Relaxed surfaces of Ta3Si (P42/n)

Miller indices refer to the conventional cell with roughly a = 10.2 Å, c = 5.2 Å. A slab's termination, or an adsorbate's site, needn't be the most stable one. Unless it was free, the lattice is the bulk crystal's, which may come from another functional.

A (221) slab (32 Si and 96 Ta atoms), relaxed in r2SCAN:
128
Lattice="14.3799 0 0 7.19 12.633 0 0 0 28.0309" pbc="T T F"
Ta 8.408 8.176 7.822
Si 5.919 7.572 7.856
Si 13.265 7.78 8.045
Ta 10.835 6.672 8.112
Ta 11.109 9.232 8.251
Ta 16.7 5.605 8.849
Ta 7.975 5.759 8.787
Si 16.093 10.008 8.908
Ta 4.911 5.477 9.108
Ta 13.673 5.452 9.097
Ta 6.313 9.926 9.096
Si 8.901 10.359 9.108
Ta 13.169 0.826 9.158
Ta 18.175 8.409 9.167
Ta 13.502 10.096 9.309
Ta 18.209 11.296 9.526
Si 5.562 3 9.846
Ta 10.57 1.699 9.91
Si 12.595 3.258 9.921
Ta 15.195 3.034 10.031
Ta 15.182 7.73 9.97
Ta 10.636 4.995 10.108
Ta 15.652 12.25 10.245
Ta 8.153 3.311 10.278
Ta 9.442 7.949 10.424
Ta 8.311 12.513 10.423
Ta 6.457 7.517 10.483
Ta 12.204 7.719 10.515
Ta 10.894 10.713 10.775
Ta 3.789 0.98 10.962
Si 20.325 11.745 10.983
Si 13.141 12.101 10.963
Ta 3.382 3.804 11.061
Si 15.602 5.4 11.075
Si 8.418 5.734 11.283
Ta 17.85 6.813 11.358
Ta 16.64 9.742 11.599
Ta 5.986 4.943 11.713
Ta 7.921 10.011 11.719
Ta 13.155 5.112 11.816
Ta 13.426 1.665 11.887
Ta 19.321 9.576 11.864
Si 8.845 1.546 11.999
Ta 13.666 9.734 12.015
Si 1.693 1.834 12.127
Ta 6.241 1.866 12.089
Ta 18.062 12.545 12.126
Ta 10.945 2.979 12.356
Ta 10.584 6.09 12.75
Si 5.488 7.241 12.945
Ta 15.279 7.272 12.941
Ta 10.695 9.18 13.02
Si 12.682 7.508 13.081
Ta 15.104 11.967 13.067
Ta 8.37 3.921 13.193
Ta 8.086 7.496 13.17
Ta 9.476 12.133 13.249
Ta 15.559 4.099 13.307
Ta 20.865 11.781 13.448
Ta 12.161 11.999 13.451
Ta 3.705 2.314 13.682
Si 13.115 3.408 13.819
Ta 3.784 5.248 13.871
Si 5.922 3.701 14.032
Si 15.648 9.645 13.999
Ta 17.786 8.098 14.16
Si 8.455 9.938 14.212
Ta 17.865 11.032 14.349
Ta 9.409 1.347 14.58
Ta 15.085 1.565 14.583
Ta 6.011 9.247 14.724
Ta 12.094 1.213 14.782
Ta 13.2 9.425 14.837
Si 8.887 5.838 14.949
Ta 13.484 5.85 14.861
Ta 6.466 1.379 14.964
Ta 10.875 4.166 15.011
Ta 6.291 6.074 15.09
Si 16.082 6.105 15.086
Ta 10.986 7.256 15.281
Ta 10.625 10.367 15.675
Ta 3.508 0.801 15.905
Ta 15.328 11.481 15.942
Si 19.877 11.512 15.904
Ta 7.903 3.612 16.016
Si 12.725 11.8 16.032
Ta 8.144 11.681 16.144
Ta 2.249 3.77 16.167
Ta 8.415 8.234 16.215
Ta 13.649 3.335 16.312
Ta 15.584 8.403 16.317
Ta 4.93 3.604 16.432
Ta 3.72 6.533 16.672
Si 13.151 7.612 16.747
Si 1.245 1.601 17.048
Si 5.968 7.946 16.956
Ta 18.188 9.542 16.97
Si 8.429 1.245 17.068
Ta 17.781 12.367 17.069
Ta 10.675 2.633 17.256
Ta 9.366 5.627 17.516
Ta 15.113 5.83 17.548
Ta 13.259 0.833 17.608
Ta 12.128 5.397 17.607
Ta 5.918 1.097 17.786
Ta 13.417 10.035 17.753
Ta 10.934 8.351 17.923
Ta 6.375 10.313 17.999
Ta 6.388 5.616 18.061
Si 8.975 10.088 18.11
Ta 11 11.647 18.121
Si 16.008 10.346 18.185
Ta 3.361 2.05 18.505
Ta 8.068 3.25 18.722
Si 12.668 2.987 18.923
Ta 15.257 3.42 18.935
Ta 3.395 4.937 18.864
Ta 7.897 7.895 18.934
Ta 16.659 7.869 18.923
Ta 8.401 12.52 18.873
Si 5.477 3.338 19.123
Ta 13.595 7.587 19.244
Ta 4.87 7.741 19.182
Ta 10.461 4.114 19.78
Ta 10.735 6.674 19.919
Si 8.305 5.566 19.986
Ta 13.162 5.171 20.209
Si 15.651 5.774 20.175

A (130) slab (32 Si and 96 Ta atoms), relaxed in r2SCAN:
128
Lattice="5.1936 0 0 0 32.1545 0 0 0 27.465" pbc="T T F"
Ta 3.906 10.08 7.61
Ta 1.287 26.157 7.61
Ta 3.782 7.331 7.898
Ta 1.412 23.408 7.898
Si 0.034 5.097 8.147
Si 5.159 21.174 8.147
Ta 2.612 4.617 8.252
Ta 1.453 9.161 8.3
Ta 2.582 20.694 8.252
Ta 3.74 25.239 8.3
Si 2.52 13.871 8.533
Si 2.674 29.948 8.533
Ta 4.069 15.932 8.608
Ta 1.125 32.009 8.608
Ta 4.939 2.59 8.773
Ta 0.255 18.667 8.773
Si 2.333 2.163 8.908
Si 2.86 18.24 8.908
Ta 5.159 13.478 9.199
Ta 0.035 29.556 9.199
Ta 1.389 6.875 9.631
Si 0.094 10.936 9.553
Ta 3.804 22.952 9.631
Si 5.1 27.014 9.553
Ta 3.75 0.146 9.69
Ta 2.67 11.522 9.728
Ta 1.443 16.223 9.69
Ta 2.524 27.6 9.728
Ta 4.006 8.672 10.098
Ta 1.188 24.749 10.098
Ta 3.911 5.539 10.422
Ta 1.283 21.617 10.422
Ta 1.163 4.035 10.668
Ta 4.031 20.112 10.668
Ta 1.119 0.997 11.034
Ta 4.075 17.075 11.034
Ta 2.742 14.198 11.164
Ta 2.452 30.275 11.164
Ta 3.665 2.742 11.387
Ta 1.325 9.5 11.4
Ta 1.528 18.819 11.387
Ta 3.868 25.577 11.4
Si 0.158 14.772 11.454
Si 5.036 30.849 11.454
Ta 5.06 12.235 11.801
Ta 0.134 28.312 11.801
Si 2.684 7.381 11.886
Si 2.509 23.458 11.886
Si 2.419 11.89 12.322
Si 2.775 27.967 12.322
Ta 0.069 7.068 12.39
Ta 5.124 23.145 12.39
Si 4.974 4.528 12.777
Ta 3.783 9.798 12.835
Si 0.219 20.605 12.777
Ta 1.411 25.875 12.835
Ta 3.723 0.448 12.868
Ta 1.47 16.525 12.868
Ta 2.408 5.076 13.062
Ta 2.785 21.153 13.062
Ta 1.092 2.285 13.325
Ta 4.101 18.362 13.325
Ta 3.97 15.202 13.589
Ta 1.224 31.28 13.589
Ta 1.224 13.737 13.876
Ta 3.97 29.814 13.876
Ta 1.092 10.577 14.14
Ta 4.101 26.654 14.14
Ta 2.408 7.786 14.403
Ta 2.785 23.863 14.403
Ta 3.783 3.064 14.63
Ta 3.723 12.414 14.597
Ta 1.411 19.141 14.63
Ta 1.47 28.491 14.597
Si 4.974 8.334 14.688
Si 0.219 24.411 14.688
Si 2.419 0.972 15.143
Ta 0.069 5.794 15.075
Si 2.775 17.049 15.143
Ta 5.124 21.871 15.075
Si 2.684 5.481 15.579
Si 2.509 21.558 15.579
Ta 5.06 0.627 15.664
Ta 0.134 16.704 15.664
Si 5.036 14.167 16.011
Si 0.158 30.245 16.011
Ta 1.325 3.362 16.065
Ta 3.665 10.12 16.078
Ta 3.868 19.439 16.065
Ta 1.528 26.197 16.078
Ta 2.452 14.741 16.301
Ta 2.742 30.819 16.301
Ta 1.119 11.865 16.431
Ta 4.075 27.942 16.431
Ta 1.163 8.827 16.797
Ta 4.031 24.904 16.797
Ta 3.911 7.322 17.043
Ta 1.283 23.4 17.043
Ta 4.006 4.19 17.367
Ta 1.188 20.267 17.367
Ta 2.67 1.339 17.737
Ta 2.524 17.417 17.737
Ta 1.389 5.987 17.834
Ta 3.75 12.716 17.775
Ta 3.804 22.064 17.834
Ta 1.443 28.793 17.775
Si 0.094 1.925 17.912
Si 5.1 18.003 17.912
Ta 0.035 15.461 18.266
Ta 5.159 31.538 18.266
Si 2.333 10.699 18.557
Si 2.86 26.776 18.557
Ta 4.939 10.272 18.692
Ta 0.255 26.35 18.692
Ta 1.125 13.007 18.857
Si 2.674 15.068 18.932
Ta 4.069 29.084 18.857
Si 2.52 31.145 18.932
Ta 1.453 3.7 19.165
Ta 2.612 8.245 19.213
Ta 3.74 19.778 19.165
Ta 2.582 24.322 19.213
Si 0.034 7.765 19.318
Si 5.159 23.842 19.318
Ta 3.782 5.531 19.567
Ta 1.412 21.608 19.567
Ta 3.906 2.782 19.855
Ta 1.287 18.859 19.855

A (001) slab (16 Si and 48 Ta atoms), relaxed in r2SCAN:
64
Lattice="10.1682 0 0 0 10.1682 0 0 0 25.5407" pbc="T T F"
Si 0.383 2.103 7.604
Si 4.701 2.981 7.604
Ta 2.814 1.187 7.775
Ta 2.27 3.897 7.775
Ta 4.309 5.496 8.768
Ta 0.775 9.756 8.768
Ta 5.375 0.719 8.914
Ta 9.877 4.365 8.914
Ta 1.539 6.764 8.88
Ta 3.545 8.489 8.88
Ta 8.557 1.568 9.174
Ta 6.696 3.516 9.174
Ta 6.037 7.34 10.064
Ta 9.215 7.913 10.064
Si 2.853 0.44 10.15
Ta 1.064 2.313 10.22
Ta 4.02 2.771 10.22
Si 2.231 4.645 10.15
Si 7.975 5.597 10.203
Si 7.277 9.655 10.203
Ta 0.333 5.759 11.403
Ta 3.433 6.61 11.364
Ta 1.652 8.642 11.364
Ta 4.751 9.493 11.403
Ta 9.515 0.352 11.513
Ta 5.737 4.732 11.513
Ta 6.608 1.641 11.623
Ta 8.645 3.443 11.623
Si 5.56 7.299 12.643
Si 9.693 7.953 12.643
Ta 2.767 1.052 12.721
Ta 2.317 4.032 12.721
Ta 7.851 6.136 12.82
Ta 7.401 9.116 12.82
Si 0.476 2.215 12.897
Si 4.609 2.869 12.897
Ta 1.524 6.725 13.918
Ta 3.56 8.527 13.918
Ta 4.431 5.436 14.027
Ta 0.653 9.817 14.027
Ta 5.417 0.675 14.138
Ta 9.835 4.409 14.138
Ta 8.517 1.526 14.176
Ta 6.736 3.558 14.176
Si 2.891 0.513 15.337
Si 2.193 4.571 15.337
Ta 6.148 7.397 15.321
Ta 9.104 7.855 15.321
Si 7.937 5.524 15.39
Si 7.315 9.729 15.39
Ta 0.953 2.256 15.477
Ta 4.131 2.828 15.477
Ta 3.473 6.652 16.367
Ta 1.611 8.6 16.367
Ta 0.291 5.803 16.627
Ta 4.793 9.449 16.627
Ta 6.623 1.68 16.661
Ta 8.629 3.405 16.661
Ta 9.393 0.412 16.772
Ta 5.859 4.672 16.772
Ta 7.898 6.271 17.766
Ta 7.354 8.981 17.766
Si 5.467 7.187 17.937
Si 9.785 8.065 17.937
